Relaxed crystal structures

NaAuF4 (Pcca), relaxed in r2SCAN:
{"group": "Pcca", "cell": {"a": 10.398, "b": 5.253, "c": 6.283}, "sites": [["Na", "4e", 0.25, 0.5, 0.2947], ["Au", "4a", 0, 0, 0], ["F", "8f", 0.1526, 0.2025, 0.0436], ["F", "8f", 0.0991, 0.6941, 0.0442]]}

LiAuF4 (C2/m), relaxed in r2SCAN:
{"group": "I2/m", "cell": {"a": 6.422, "b": 3.219, "c": 7.458, "beta": 94.29}, "sites": [["Li", "2c", 0.5, 0.5, 0], ["Au", "2a", 0, 0, 0], ["F", "4i", 0.2929, 0, 0.9548], ["F", "4i", 0.067, 0, 0.2547]]}

LiAuF4 (P4/mcc), relaxed in r2SCAN:
{"group": "P4/mcc", "cell": {"a": 5.254, "c": 6.828}, "sites": [["Li", "2b", 0, 0, 0], ["Au", "2d", 0.5, 0.5, 0], ["F", "8m", 0.1883, 0.3081, 0]]}
